Relaxed structures from a DFT study of Si on O's site in HfZrO4 (P21)

They can include metastable forms and reference structures, such as a clean host or a free molecule. Learned potentials proposed many of the starting structures, and made any amorphous part.

A periodic cell (Hf32O127SiZr32, charge +3, atomic moments summing to 0.7 μB), relaxed in r2SCAN:
192
Lattice="10.1016 -10.1551 -0.0009 -10.1016 -10.1551 0.0009 -10.097 0 -10.5312" pbc="T T T"
Hf -13.969 -15.251 -10.359
Hf -8.94 -15.225 -10.354
Hf -13.932 -10.159 -10.403
Hf -19.36 -10.141 -10.445
Hf -8.943 -5.083 -10.355
Hf -8.938 -10.155 -10.348
Hf -3.88 -10.156 -10.35
Hf -13.977 -5.071 -10.343
O -17.891 -11.729 -9.884
O -7.918 -17.084 -9.808
O -7.913 -11.962 -9.823
O -2.856 -11.969 -9.823
O -13.005 -11.948 -9.829
O -12.964 -6.899 -9.818
O -2.856 -6.871 -9.814
O -7.893 -6.848 -9.808
Si -16.912 -10.28 -9.543
O -5.25 -13.972 -9.315
O -10.305 -13.95 -9.323
O -15.505 -11.362 -9.308
O -15.526 -8.962 -9.334
O -10.327 -8.879 -9.312
O -5.246 -8.882 -9.308
O -0.18 -8.839 -9.276
O -10.281 -3.782 -9.317
O -5.221 -3.791 -9.35
O -10.3 -16.473 -9.126
O -5.237 -16.525 -9.136
O -10.307 -11.418 -9.124
O -5.235 -11.423 -9.121
O -0.17 -11.407 -9.144
O -10.284 -6.332 -9.125
O -5.228 -6.339 -9.114
O -7.963 -14.553 -8.597
O -12.999 -14.507 -8.595
O -2.886 -14.53 -8.608
O -13.084 -9.475 -8.598
O -7.958 -9.446 -8.597
O -2.89 -9.449 -8.596
O -7.904 -4.266 -8.643
Zr -13.959 -12.713 -8.06
Zr -8.927 -12.684 -8.062
Zr -3.874 -12.681 -8.054
Zr -8.925 -7.616 -8.05
Zr -8.947 -17.682 -8.025
Zr -13.949 -7.604 -8.037
Zr -3.875 -7.612 -8.041
Zr -8.928 -2.527 -8.016
Zr -11.291 -15.204 -7.718
Zr -6.239 -15.218 -7.723
Zr -6.243 -10.151 -7.727
Zr -11.295 -10.145 -7.721
Zr -1.208 -10.14 -7.689
Zr -11.282 -5.063 -7.731
Zr -6.239 -5.078 -7.734
O -7.186 -17.1 -7.179
O -12.263 -12.016 -7.2
O -7.212 -11.994 -7.189
O -2.149 -11.985 -7.184
Zr -16.269 -10.154 -7.246
O -12.272 -6.915 -7.182
O -7.222 -6.898 -7.174
O -2.154 -6.903 -7.177
O -7.219 -1.829 -7.114
O -9.924 -13.954 -6.659
O -4.867 -13.953 -6.67
O -9.927 -8.88 -6.66
O -4.873 -8.887 -6.655
O 0.204 -8.886 -6.667
O -9.902 -3.794 -6.672
O -4.886 -3.822 -6.675
O -9.898 -16.489 -6.465
O -4.857 -16.465 -6.469
O -9.919 -11.409 -6.468
O -4.855 -11.421 -6.468
O 0.194 -11.421 -6.453
O -14.862 -8.82 -6.515
O -4.858 -6.353 -6.457
O -9.922 -6.338 -6.458
O -14.89 -11.481 -6.417
O -7.249 -14.504 -5.969
O -2.185 -14.49 -5.97
O -2.193 -9.409 -5.951
O -7.259 -4.362 -5.953
O -2.209 -4.337 -5.955
O -12.278 -9.446 -5.942
O -7.258 -9.413 -5.944
O 2.772 -9.305 -5.861
Hf -6.199 -17.69 -5.367
Hf -11.279 -12.691 -5.43
Hf -6.227 -12.701 -5.447
Hf -1.174 -12.7 -5.425
Hf -11.279 -7.62 -5.42
Hf -6.228 -7.616 -5.43
Hf -1.174 -7.604 -5.43
Hf -6.24 -2.612 -5.373
Hf -8.932 -15.221 -5.087
Hf -3.86 -15.222 -5.102
Hf -8.932 -10.16 -5.092
Hf -3.883 -10.152 -5.104
Hf -8.939 -5.087 -5.081
Hf -3.87 -5.101 -5.086
Hf 1.118 -10.162 -5.034
Hf -13.943 -10.149 -5.014
O -2.858 -17.042 -4.555
O -2.848 -11.954 -4.571
O -7.902 -11.949 -4.57
O -2.853 -6.892 -4.553
O 2.201 -11.953 -4.542
O -7.909 -6.885 -4.544
O 2.214 -6.834 -4.526
O -2.826 -1.784 -4.528
O -5.241 -13.964 -4.078
O -0.191 -13.96 -4.059
O -10.293 -8.883 -4.054
O -5.253 -8.897 -4.064
O -0.202 -3.805 -4.066
O -0.224 -8.881 -4.046
O 4.822 -8.875 -4.005
O -5.244 -3.837 -4.045
O -5.221 -16.488 -3.861
O -0.196 -16.498 -3.86
O -10.282 -11.425 -3.866
O -5.233 -11.429 -3.891
O -0.183 -6.349 -3.869
O -0.194 -11.426 -3.849
O 4.865 -11.434 -3.843
O -5.24 -6.367 -3.849
O -7.95 -14.517 -3.351
O -2.905 -19.586 -3.307
O -2.88 -14.525 -3.35
O 2.159 -14.534 -3.332
O -7.95 -9.467 -3.266
O -2.92 -9.473 -3.322
O 2.117 -9.473 -3.296
O -2.897 -4.383 -3.334
Zr -3.887 -17.748 -2.768
Zr -8.926 -12.704 -2.818
Zr -3.842 -12.692 -2.829
Zr 1.184 -12.688 -2.778
Zr -8.928 -7.594 -2.813
Zr -3.869 -7.626 -2.791
Zr 1.179 -7.617 -2.777
Zr -3.885 -2.545 -2.779
Zr -6.257 -15.254 -2.498
Zr -1.181 -15.218 -2.459
Zr -11.318 -10.172 -2.499
Zr -6.204 -10.195 -2.537
Zr -1.185 -10.148 -2.459
Zr -6.236 -5.077 -2.461
Zr -1.186 -5.088 -2.482
Zr 3.858 -10.15 -2.437
O -7.2 -12.021 -1.956
O -2.167 -17.061 -1.899
O -2.157 -11.988 -1.911
O 2.892 -12.008 -1.904
O -7.21 -6.959 -1.887
O -2.159 -6.924 -1.918
O 2.897 -6.927 -1.917
O -2.186 -1.84 -1.916
O -4.87 -13.993 -1.438
O 0.176 -13.959 -1.383
O -9.937 -8.881 -1.409
O -4.939 -8.883 -1.377
O 0.169 -8.883 -1.38
O 5.249 -8.888 -1.368
O -4.879 -3.811 -1.387
O 0.173 -3.825 -1.404
O -4.831 -11.442 -1.262
O -4.867 -16.503 -1.192
O 0.195 -16.504 -1.197
O -9.961 -11.471 -1.23
O 0.187 -11.421 -1.19
O 5.236 -11.425 -1.181
O -4.837 -6.328 -1.202
O 0.198 -6.348 -1.197
O -2.208 -14.492 -0.69
O 2.856 -14.536 -0.682
O -2.206 -9.405 -0.7
O 2.845 -9.414 -0.676
O 7.95 -9.447 -0.661
O -2.207 -4.362 -0.696
O 2.831 -4.354 -0.725
O -7.227 -9.579 -0.5
Hf -6.173 -12.814 -0.294
Hf -1.205 -17.733 -0.164
Hf -1.18 -12.69 -0.161
Hf 3.869 -12.699 -0.154
Hf -1.169 -7.603 -0.165
Hf -6.197 -7.507 -0.163
Hf -1.234 -2.596 -0.18
Hf 3.872 -7.621 -0.147

A periodic cell (Hf32O127SiZr32, charge +6), relaxed in r2SCAN:
192
Lattice="10.1016 -10.1551 -0.0009 -10.1016 -10.1551 0.0009 -10.097 0 -10.5312" pbc="T T T"
Hf -13.598 -10.413 -10.463
Hf -19.151 -10.102 -10.461
Hf -13.936 -15.211 -10.353
Hf -8.935 -15.191 -10.35
Hf -8.9 -10.158 -10.354
Hf -13.956 -5.1 -10.382
Hf -8.991 -5.131 -10.351
Hf -3.869 -10.134 -10.342
Si -16.336 -10.247 -10.165
O -15.135 -8.944 -10.189
O -17.59 -11.495 -9.967
O -7.959 -16.954 -9.782
O -7.9 -11.96 -9.816
O -2.779 -11.891 -9.785
O -12.889 -6.816 -9.809
O -7.866 -6.819 -9.784
O -2.83 -6.819 -9.817
O -12.895 -12.093 -9.68
O -10.147 -19.013 -9.297
O -10.306 -13.959 -9.321
O -5.23 -13.993 -9.347
O -15.25 -13.865 -9.329
O -10.282 -8.877 -9.344
O -5.227 -8.852 -9.297
O -10.279 -3.798 -9.295
O -5.248 -16.587 -9.146
O -10.303 -16.484 -9.103
O -10.282 -11.426 -9.107
O -5.208 -11.419 -9.097
O 0.016 -11.39 -9.125
O -10.244 -6.336 -9.112
O -5.222 -6.291 -9.145
O -15.277 -11.077 -8.988
O -17.362 -9.317 -8.96
O -7.722 -4.001 -8.919
O -12.964 -9.461 -8.694
O -12.999 -14.528 -8.576
O -7.936 -14.499 -8.613
O -2.888 -14.505 -8.646
O -7.931 -9.449 -8.598
O -2.839 -9.38 -8.611
Zr -3.855 -12.687 -8.066
Zr -13.883 -7.643 -8.121
Zr -8.94 -17.663 -8.008
Zr -13.962 -12.686 -7.961
Zr -8.892 -12.68 -8.038
Zr -8.888 -7.636 -8.046
Zr -3.872 -7.582 -8.048
Zr -8.964 -2.565 -7.971
Zr -11.305 -15.212 -7.719
Zr -6.223 -15.219 -7.749
Zr -1.2 -10.162 -7.71
Zr -11.259 -10.143 -7.72
Zr -6.215 -10.134 -7.703
Zr -11.315 -5.075 -7.747
Zr -6.224 -5.065 -7.738
Zr -16.384 -10.222 -7.352
O -7.223 -17.011 -7.163
O -2.136 -11.983 -7.181
O -12.292 -6.897 -7.195
O -2.161 -6.897 -7.154
O -7.224 -6.833 -7.166
O -12.288 -11.931 -7.129
O -7.213 -11.944 -7.128
O -7.271 -1.82 -7.106
O -9.933 -13.96 -6.667
O -4.861 -13.959 -6.693
O -14.969 -8.882 -6.708
O -9.929 -8.88 -6.664
O 0.202 -8.895 -6.694
O -9.91 -3.823 -6.691
O -4.907 -3.816 -6.658
O -4.845 -8.873 -6.603
O -9.892 -16.507 -6.48
O -4.841 -16.499 -6.504
O -9.931 -6.345 -6.463
O -4.862 -6.328 -6.481
O -9.891 -11.422 -6.448
O -4.832 -11.421 -6.419
O 0.185 -11.432 -6.418
O -4.889 -1.314 -6.338
O -7.313 -4.314 -6.051
O -2.193 -14.477 -5.996
O -7.259 -14.434 -5.999
O -12.326 -9.387 -5.99
O -7.271 -9.343 -5.97
O -2.231 -4.284 -5.974
O -2.181 -9.428 -5.947
O 2.737 -9.302 -5.933
Hf -6.184 -12.72 -5.456
Hf -1.152 -7.622 -5.456
Hf -6.187 -17.723 -5.427
Hf -11.282 -12.68 -5.433
Hf -1.167 -12.706 -5.419
Hf -11.289 -7.61 -5.434
Hf -6.22 -7.611 -5.411
Hf -6.264 -2.605 -5.333
Hf -3.854 -15.268 -5.16
Hf -8.913 -15.237 -5.12
Hf -8.969 -10.094 -5.124
Hf -3.861 -10.149 -5.053
Hf -8.936 -5.093 -5.1
Hf -3.881 -5.055 -5.117
Hf -13.934 -10.165 -5.036
Hf 1.119 -10.165 -5.031
O -2.836 -17.025 -4.554
O -2.83 -6.846 -4.568
O -2.761 -11.919 -4.489
O 2.191 -11.929 -4.536
O -7.887 -6.835 -4.537
O 2.252 -6.818 -4.546
O -2.824 -1.771 -4.507
O -7.678 -11.699 -4.391
O -5.199 -14.011 -4.106
O -0.177 -13.965 -4.068
O -10.35 -8.866 -4.065
O -0.211 -8.881 -4.055
O 4.855 -8.895 -4.081
O -5.238 -3.829 -4.058
O -0.197 -3.812 -4.085
O -5.199 -16.525 -3.901
O -0.184 -16.488 -3.866
O -10.246 -11.415 -3.882
O -5.297 -8.93 -3.934
O -5.224 -6.353 -3.892
O -0.166 -6.348 -3.889
O -5.099 -11.517 -3.806
O -0.197 -11.43 -3.801
O 4.868 -11.446 -3.792
O -7.929 -14.484 -3.421
O -2.834 -14.521 -3.396
O 2.2 -14.472 -3.387
O -8.039 -9.362 -3.369
O -2.894 -4.377 -3.352
O -2.896 -19.595 -3.313
O 2.149 -9.464 -3.328
O -2.901 -9.372 -3.329
Zr -3.775 -7.541 -2.906
Zr -3.862 -17.759 -2.78
Zr -9.01 -12.758 -2.828
Zr -3.755 -12.819 -2.833
Zr 1.206 -12.679 -2.783
Zr -6.537 -10.506 -2.785
Zr -8.951 -7.564 -2.817
Zr 1.219 -7.612 -2.807
Zr -3.862 -2.54 -2.76
Zr -6.235 -15.277 -2.584
Zr -1.146 -15.253 -2.464
Zr -11.304 -10.149 -2.478
Zr -1.158 -10.092 -2.466
Zr -6.241 -5.073 -2.492
Zr -1.189 -5.074 -2.5
Zr 3.876 -10.137 -2.438
O 2.953 -6.98 -1.966
O -2.149 -17.053 -1.896
O -7.292 -12.215 -1.912
O 2.877 -11.964 -1.879
O -7.26 -6.86 -1.895
O -2.143 -6.843 -1.924
O -2.135 -1.833 -1.911
O -2.498 -11.662 -1.631
O -4.961 -13.857 -1.429
O 0.169 -13.948 -1.397
O -9.9 -8.872 -1.402
O 0.198 -8.877 -1.405
O 5.262 -8.869 -1.373
O -4.873 -3.86 -1.409
O 0.182 -3.815 -1.389
O 0.176 -16.482 -1.178
O -4.831 -16.439 -1.226
O -9.905 -11.427 -1.183
O 0.112 -11.414 -1.194
O 5.262 -11.437 -1.156
O -4.835 -6.478 -1.242
O 0.225 -6.343 -1.22
O -5.297 -11.085 -0.897
O -7.173 -9.422 -0.862
O -2.263 -14.375 -0.793
O -2.22 -9.217 -0.788
O 2.792 -4.577 -0.828
O 2.853 -14.513 -0.71
O 2.864 -9.393 -0.671
O 7.948 -9.415 -0.672
O -2.207 -4.309 -0.708
Hf -6.445 -13.1 -0.159
Hf 3.878 -12.704 -0.152
Hf -1.129 -7.575 -0.172
Hf 3.896 -7.585 -0.172
Hf -6.339 -7.428 -0.161
Hf -1.206 -2.562 -0.167
Hf -1.188 -17.757 -0.144
Hf -1.112 -12.726 -0.135

A periodic cell (Hf32O127SiZr32, charge +5, atomic moments summing to 0.5 μB), relaxed in r2SCAN:
192
Lattice="10.1016 -10.1551 -0.0009 -10.1016 -10.1551 0.0009 -10.097 0 -10.5312" pbc="T T T"
Hf -13.632 -10.363 -10.405
Hf -19.17 -10.099 -10.433
Hf -13.953 -5.073 -10.361
Hf -13.939 -15.192 -10.337
Hf -8.926 -15.2 -10.337
Hf -8.914 -10.146 -10.347
Hf -3.867 -10.127 -10.335
Hf -8.989 -5.105 -10.347
Si -16.388 -10.248 -10.014
O -17.631 -11.526 -9.92
O -15.197 -8.933 -9.94
O -7.933 -16.977 -9.782
O -7.908 -11.945 -9.813
O -2.78 -11.885 -9.771
O -12.899 -6.81 -9.79
O -7.87 -6.809 -9.788
O -2.823 -6.798 -9.806
O -12.916 -12.059 -9.671
O -10.171 -19.005 -9.281
O -10.306 -13.955 -9.316
O -5.229 -13.969 -9.328
O -15.266 -13.851 -9.328
O -10.3 -8.868 -9.336
O -5.227 -8.841 -9.308
O -10.281 -3.786 -9.285
O -5.241 -16.553 -9.134
O -10.281 -16.479 -9.086
O -10.291 -11.42 -9.097
O -5.207 -11.405 -9.09
O -0.011 -11.388 -9.112
O -10.248 -6.323 -9.111
O -5.221 -6.279 -9.134
O -15.318 -11.104 -8.879
O -7.745 -4.032 -8.872
O -17.478 -9.411 -8.814
O -12.965 -9.448 -8.658
O -12.999 -14.506 -8.563
O -7.936 -14.499 -8.603
O -2.882 -14.492 -8.623
O -7.942 -9.436 -8.595
O -2.839 -9.371 -8.605
Zr -13.912 -7.635 -8.102
Zr -8.924 -17.673 -7.994
Zr -8.897 -12.675 -8.031
Zr -3.86 -12.673 -8.047
Zr -8.899 -7.625 -8.044
Zr -3.871 -7.573 -8.046
Zr -8.957 -2.552 -7.97
Zr -13.975 -12.68 -7.938
Zr -11.299 -15.206 -7.71
Zr -6.221 -15.207 -7.731
Zr -11.257 -10.139 -7.697
Zr -6.223 -10.13 -7.71
Zr -1.2 -10.146 -7.7
Zr -11.311 -5.073 -7.735
Zr -6.227 -5.053 -7.734
O -7.21 -17.018 -7.151
O -7.2 -11.956 -7.161
O -2.139 -11.971 -7.165
Zr -16.392 -10.23 -7.247
O -12.294 -6.898 -7.183
O -2.159 -6.883 -7.152
O -7.229 -6.831 -7.174
O -12.3 -11.926 -7.106
O -7.275 -1.846 -7.056
O -9.93 -13.952 -6.661
O -4.85 -13.957 -6.681
O -14.962 -8.88 -6.656
O -9.925 -8.875 -6.657
O -4.849 -8.871 -6.65
O 0.206 -8.89 -6.677
O -9.899 -3.815 -6.68
O -4.907 -3.816 -6.646
O -9.888 -16.499 -6.464
O -4.837 -16.493 -6.49
O -9.932 -6.342 -6.452
O -4.86 -6.326 -6.471
O -9.902 -11.412 -6.44
O -4.847 -11.416 -6.408
O 0.187 -11.423 -6.408
O -4.893 -1.326 -6.27
O -2.181 -14.478 -5.98
O -7.249 -14.449 -5.986
O -12.315 -9.388 -5.962
O -7.272 -9.35 -5.966
O -7.298 -4.336 -6.015
O -2.223 -4.289 -5.957
O -2.179 -9.413 -5.948
O 2.729 -9.278 -5.864
Hf -6.189 -17.701 -5.396
Hf -11.276 -12.675 -5.406
Hf -6.214 -12.702 -5.431
Hf -1.161 -12.7 -5.413
Hf -11.285 -7.614 -5.424
Hf -6.216 -7.598 -5.429
Hf -1.167 -7.599 -5.435
Hf -6.272 -2.628 -5.296
Hf -3.85 -15.254 -5.151
Hf -8.918 -15.215 -5.104
Hf -8.94 -10.122 -5.101
Hf -3.861 -10.14 -5.076
Hf -8.938 -5.094 -5.088
Hf -3.859 -5.083 -5.085
Hf -13.926 -10.159 -5.006
Hf 1.097 -10.148 -5.006
O -2.85 -6.872 -4.558
O -2.829 -17.016 -4.542
O -2.78 -11.931 -4.509
O 2.196 -11.903 -4.506
O -7.803 -11.824 -4.511
O -7.887 -6.847 -4.534
O 2.246 -6.807 -4.526
O -2.814 -1.758 -4.483
O -5.198 -13.992 -4.103
O -0.171 -13.958 -4.058
O -10.316 -8.859 -4.054
O -5.275 -8.917 -4.066
O 4.854 -8.885 -4.051
O -0.181 -3.791 -4.07
O -0.227 -8.864 -4.038
O -5.216 -3.835 -4.037
O -5.193 -16.506 -3.887
O -10.263 -11.4 -3.853
O -5.231 -6.359 -3.857
O -0.167 -6.333 -3.875
O -0.173 -16.483 -3.848
O -5.126 -11.478 -3.762
O -0.22 -11.423 -3.795
O 4.873 -11.444 -3.756
O -7.923 -14.486 -3.393
O -2.832 -14.51 -3.383
O 2.21 -14.451 -3.38
O -2.883 -19.571 -3.3
O 2.126 -9.456 -3.293
O -8 -9.4 -3.311
O -2.907 -9.402 -3.334
O -2.873 -4.356 -3.345
Zr -3.859 -17.745 -2.765
Zr -3.759 -12.792 -2.848
Zr -8.939 -12.7 -2.827
Zr 1.197 -12.666 -2.768
Zr -8.94 -7.572 -2.806
Zr -3.83 -7.589 -2.829
Zr 1.211 -7.599 -2.788
Zr -3.854 -2.535 -2.74
Zr -6.228 -15.254 -2.571
Zr -6.338 -10.257 -2.639
Zr -1.146 -15.244 -2.451
Zr -11.293 -10.141 -2.464
Zr -1.182 -10.084 -2.451
Zr -6.229 -5.061 -2.48
Zr -1.174 -5.056 -2.488
Zr 3.864 -10.128 -2.422
O 2.952 -6.959 -1.955
O -2.147 -17.04 -1.886
O -7.233 -12.113 -1.939
O 2.868 -11.958 -1.862
O -7.257 -6.847 -1.895
O -2.15 -6.833 -1.92
O -2.146 -1.803 -1.884
O -2.504 -11.665 -1.627
O 0.17 -13.942 -1.387
O -4.944 -13.833 -1.428
O -9.902 -8.865 -1.386
O 0.175 -8.865 -1.39
O 5.257 -8.859 -1.371
O -4.872 -3.837 -1.391
O 0.2 -3.795 -1.379
O 0.181 -16.48 -1.166
O -4.831 -16.423 -1.211
O -9.903 -11.416 -1.171
O 0.097 -11.406 -1.182
O -4.818 -6.428 -1.21
O 0.223 -6.331 -1.21
O 5.254 -11.423 -1.139
O -2.251 -14.382 -0.766
O -2.261 -9.194 -0.782
O 2.797 -4.53 -0.817
O 2.857 -14.506 -0.693
O -5.324 -11.062 -0.75
O -7.198 -9.386 -0.708
O 2.852 -9.378 -0.66
O 7.943 -9.393 -0.661
O -2.2 -4.297 -0.697
Hf -6.425 -13.045 -0.19
Hf -1.144 -7.556 -0.17
Hf 3.89 -7.573 -0.164
Hf -6.293 -7.426 -0.177
Hf -1.197 -2.55 -0.16
Hf -1.186 -17.744 -0.133
Hf -1.131 -12.715 -0.12
Hf 3.873 -12.691 -0.137

A periodic cell (Hf16O63SiZr16), relaxed in r2SCAN:
96
Lattice="-0.0046 0 10.5321 10.0993 0 5.2652 -0.0023 10.1551 5.266" pbc="T T T"
Zr 1.113 2.805 2.461
Si 1.942 0.438 2.671
O 2.871 3.308 3.381
O 5.267 1.323 3.946
O 0.171 6.403 3.884
O 0.167 1.389 3.98
O 0.134 3.911 4.073
O 2.687 0.606 4.321
O 7.901 0.727 4.576
O 2.844 5.822 4.558
Hf 3.884 2.597 5.095
Hf 1.07 0.013 5.537
Hf 6.242 0.017 5.503
Hf 1.169 5.131 5.466
O 7.18 3.246 5.934
O 2.126 8.308 5.878
O 2.168 3.267 5.954
O 4.784 1.265 6.46
O 9.863 1.359 6.457
O 4.843 6.319 6.454
O 4.825 3.802 6.649
O 2.145 0.731 7.153
O 7.205 0.717 7.207
O 2.145 5.792 7.191
O 7.188 5.757 7.164
Zr 1.151 2.583 7.74
Zr 6.22 2.552 7.737
Zr 6.273 7.55 7.729
Zr 1.216 7.761 7.723
Zr 4.291 10.058 8.02
Zr 3.847 0.009 8.075
Zr 9.015 0.049 8.056
Zr 3.838 5.099 8.072
Zr 8.896 5.148 8.083
O 2.873 3.229 8.613
O 7.923 3.274 8.598
O 3.051 8.147 8.565
O 7.964 8.286 8.582
O 0.161 1.303 9.137
O 5.197 1.268 9.114
O 5.241 6.314 9.134
O 0.192 6.399 9.125
O 5.216 3.795 9.337
O 0.185 3.85 9.297
O 5.342 8.833 9.379
O 0.135 8.906 9.385
O 7.908 0.778 9.829
O 7.865 5.818 9.828
O 2.795 0.723 9.894
O 2.857 5.782 9.864
Hf 3.828 2.535 10.379
Hf 8.905 2.595 10.369
Hf 3.859 7.61 10.361
Hf 8.897 7.628 10.369
Hf 1.126 5.144 10.663
Hf 6.182 5.08 10.7
O 2.153 3.326 11.229
O 7.208 3.28 11.235
O 7.195 8.331 11.226
O 2.172 8.368 11.22
O 4.89 1.264 11.693
O 4.827 6.346 11.738
O 9.891 6.376 11.747
O 9.82 1.308 11.799
O 9.75 8.876 11.836
O 4.823 3.802 11.938
O 9.898 3.841 11.922
O 4.843 8.903 11.948
O 7.131 0.673 12.486
O 2.093 5.772 12.468
O 7.185 5.782 12.45
Zr 6.229 2.579 12.988
Zr 1.164 7.642 13.002
Zr 6.23 7.639 12.996
Zr 8.871 0.036 13.349
Zr 3.841 5.111 13.32
Zr 8.924 5.138 13.311
O 7.927 3.264 13.852
O 2.888 8.318 13.852
O 7.921 8.358 13.87
O 5.218 6.359 14.393
O 5.216 3.838 14.58
O 0.172 8.933 14.573
O 5.226 8.897 14.581
O 7.888 5.82 15.086
Hf 8.898 2.585 15.612
Hf 3.858 7.605 15.613
Hf 8.895 7.622 15.613
Hf 6.2 5.074 15.944
Hf 6.258 10.152 15.903
Hf 1.063 10.135 15.96
O 7.266 8.365 16.496
O 9.879 6.413 17.012
O 9.783 3.913 17.111
O 4.934 8.8 17.12
O 9.9 8.928 17.221

A periodic cell (Hf16O63SiZr16, charge +4), relaxed in r2SCAN:
96
Lattice="-0.0046 0 10.5321 10.0993 0 5.2652 -0.0023 10.1551 5.266" pbc="T T T"
Zr 1.069 2.646 2.657
O 2.866 3.268 3.381
O 0.155 6.312 3.849
O 0.193 1.263 3.899
O 5.289 1.262 3.939
O 0.164 3.827 4.114
O 2.807 0.746 4.533
O 2.807 5.875 4.541
O 7.957 0.697 4.602
Hf 3.881 2.553 5.119
Hf 1.159 5.1 5.452
O 7.307 3.302 5.944
O 2.201 3.3 5.995
O 2.146 8.422 6.004
O 4.84 6.373 6.442
O 4.862 1.274 6.491
O 10.039 1.257 6.511
O 4.874 3.824 6.608
O 2.167 0.712 7.222
O 7.229 0.718 7.194
O 2.153 5.839 7.178
O 7.187 5.785 7.164
Zr 6.299 2.579 7.647
Zr 1.171 2.539 7.717
Zr 1.148 7.631 7.729
Zr 6.219 7.587 7.731
Zr 8.892 5.078 8.031
Zr 3.877 5.151 7.974
Zr 8.907 0.014 8.106
Zr 3.994 9.998 8.347
O 8.031 3.175 8.56
O 2.94 3.264 8.604
O 7.858 8.337 8.615
O 2.875 8.273 8.67
O 0.157 1.209 9.092
O 5.191 6.383 9.132
O 5.202 1.342 9.175
O 5.442 3.945 9.166
O 0.201 6.339 9.153
O 0.243 3.769 9.35
O 0.195 8.894 9.318
O 5.242 8.842 9.447
O 7.885 5.79 9.789
O 7.888 0.724 9.863
O 2.893 5.677 9.863
O 2.77 0.713 10.053
Hf 4.143 2.818 10.124
Hf 8.882 2.542 10.401
Hf 3.835 7.527 10.43
Hf 8.826 7.541 10.353
Hf 1.103 5.145 10.655
Hf 6.238 5.154 10.734
Hf 1.145 10.13 10.746
Hf 6.263 10.151 10.755
O 7.203 3.28 11.228
O 2.176 8.326 11.254
O 7.202 8.31 11.255
O 2.38 2.845 11.355
Si 2.88 1.256 11.633
O 9.878 1.265 11.743
O 9.886 6.351 11.746
O 4.577 1.325 11.785
O 4.854 6.367 11.786
O 9.902 3.804 11.95
O 4.871 3.865 11.852
O 9.835 8.878 11.903
O 4.851 8.897 11.997
O 2.136 5.728 12.41
O 7.068 0.747 12.463
O 7.223 5.795 12.454
Zr 6.238 2.609 13.035
Zr 1.16 7.578 12.995
Zr 6.223 7.627 13.048
Zr 3.845 5.1 13.346
Zr 8.916 5.083 13.334
Zr 3.881 10.147 13.305
O 7.952 3.228 13.886
O 2.806 8.397 13.92
O 7.927 8.358 13.895
O 5.204 6.366 14.416
O 0.055 8.794 14.521
O 5.232 3.819 14.558
O 5.191 8.92 14.629
O 7.893 5.842 15.076
Hf 8.969 2.501 15.628
Hf 3.823 7.643 15.637
Hf 8.907 7.635 15.624
Hf 0.891 9.966 15.832
Hf 6.214 5.101 15.933
Hf 6.227 10.117 15.976
O 7.239 8.395 16.501
O 9.869 6.353 16.986
O 10.015 3.825 17.185
O 9.896 8.879 17.196
O 4.849 8.916 17.255
Zr 8.817 10.15 18.541
